Relaxed structures: Pm-3m HfIr3(100) on Pm-3m Ti3AlN(100)

1 cell of HfIr3(100) on 1 of Ti3AlN(100), with [001] along [010]; the film is strained by +4.7% and +4.7% in the plane and −3.6% along its normal. The learned potential PET-MAD placed the film on the substrate, for up to three pairs of terminations. DFT then relaxed up to 6 Å on each side of the interface, with the rest of the substrate held and the rest of the film rigid, and the same atoms of each slab alone.

The interface (3 Al, 3 Hf, 9 Ir, 3 N and 9 Ti atoms), relaxed in r2SCAN+rVV10:
27
Lattice="4.1096 0 0 0 4.1096 0 0 0 34.56" pbc="T T F"
N 2.054 2.054 6.577
Ti 2.051 0 6.913
Ti 4.106 2.057 6.91
Al 4.108 0.002 8.769
Ti 2.052 2.058 8.777
Ti 2.054 0.001 10.826
N 2.051 2.055 10.828
Ti 4.105 2.052 10.826
Al 4.107 0 12.87
Ti 2.053 2.053 12.87
Ti 2.053 0 14.894
N 2.052 2.055 14.932
Ti 4.108 2.054 14.895
Al 4.108 0 16.958
Ti 2.053 2.054 16.967
Ir 2.053 0 18.497
Ir 4.108 2.055 18.496
Ir 4.109 0.001 20.422
Hf 2.053 2.055 20.497
Ir 2.054 0 22.338
Ir 4.108 2.055 22.338
Hf 2.05 2.056 24.194
Ir 0 4.109 24.243
Ir 0.003 2.054 26.16
Ir 2.061 4.107 26.16
Hf 2.054 2.056 27.968
Ir 0.007 4.105 27.959

The strained slab of Pm-3m HfIr3(100) alone (3 Hf and 9 Ir atoms), relaxed in r2SCAN+rVV10:
12
Lattice="4.1096 0 0 0 4.1096 0 0 0 22.4" pbc="T T F"
Ir 2.05 0.004 6.578
Ir 4.108 2.053 6.578
Ir 4.106 0 8.286
Hf 2.052 2.057 8.344
Ir 2.052 0.001 10.263
Ir 4.105 2.056 10.262
Ir 4.108 0 12.116
Hf 2.048 2.057 12.067
Ir 0.001 2.055 14.033
Ir 2.059 4.108 14.034
Hf 2.052 2.057 15.841
Ir 0.005 4.106 15.832

The interface (3 Al, 3 Hf, 9 Ir, 3 N and 9 Ti atoms), relaxed in r2SCAN+rVV10:
27
Lattice="4.1096 0 0 0 4.1096 0 0 0 35.84" pbc="T T F"
Ti 2.052 2.057 7.103
Al 0.002 0.002 7.168
Ti 2.056 0 9.123
N 2.056 2.055 9.11
Ti 4.109 2.054 9.121
Al 0.002 0.001 11.181
Ti 2.057 2.056 11.161
Ti 2.058 0.003 13.23
Ti 0.003 2.058 13.222
N 2.057 2.057 13.205
Al 0.003 0.004 15.298
Ti 2.059 2.059 15.268
N 2.059 2.06 17.29
Ti 2.059 0.005 17.538
Ti 0.004 2.06 17.564
Ir 0.004 0.005 19.195
Ir 2.059 2.06 19.355
Ir 2.059 0.005 21.222
Hf 0.004 2.06 21.261
Ir 0.005 0.006 23.116
Ir 2.058 2.06 23.125
Ir 2.061 0.005 25.014
Hf 0 2.062 24.965
Ir 0.011 0.003 26.931
Ir 2.063 2.06 26.931
Ir 2.067 0 28.73
Hf 0.004 2.061 28.739

The interface (3 Al, 3 Hf, 9 Ir, 3 N and 9 Ti atoms), relaxed in r2SCAN+rVV10:
27
Lattice="4.1096 0 0 0 4.1096 0 0 0 35.84" pbc="T T F"
Ti 2.052 2.057 7.129
Al 0.002 0.002 7.193
Ti 2.056 0 9.149
N 2.056 2.055 9.136
Ti 4.109 2.054 9.147
Al 0.002 0.001 11.207
Ti 2.057 2.056 11.187
N 2.057 2.058 13.229
Ti 2.057 0.003 13.271
Ti 0.002 2.058 13.271
Al 0.002 0.005 15.313
Ti 2.058 2.06 15.304
N 2.057 2.061 17.392
Ti 2.058 0.007 17.468
Ti 0.002 2.061 17.468
Ir 0.001 0.007 19.3
Hf 2.056 2.062 19.648
Ir 2.056 0.007 21.347
Ir 0.002 2.062 21.347
Ir 0.001 0.007 23.289
Hf 2.056 2.062 23.251
Ir 2.056 0.008 25.093
Ir 0.001 2.062 25.093
Hf 2.06 2.067 26.986
Ir 0 0.007 27.052
Ir 2.054 0.011 28.752
Ir 0.008 2.058 28.751

The strained slab of Pm-3m HfIr3(100) alone (3 Hf and 9 Ir atoms), relaxed in r2SCAN+rVV10:
12
Lattice="4.1096 0 0 0 4.1096 0 0 0 22.4" pbc="T T F"
Hf 2.054 2.069 6.645
Ir 0.002 0.012 6.676
Ir 2.056 0.013 8.396
Ir 0 2.067 8.395
Hf 2.055 2.068 10.337
Ir 0 0.013 10.387
Ir 2.055 0.014 12.183
Ir 0 2.067 12.182
Ir 4.109 0.013 14.142
Hf 2.059 2.072 14.076
Ir 2.054 0.016 15.841
Ir 0.007 2.063 15.841
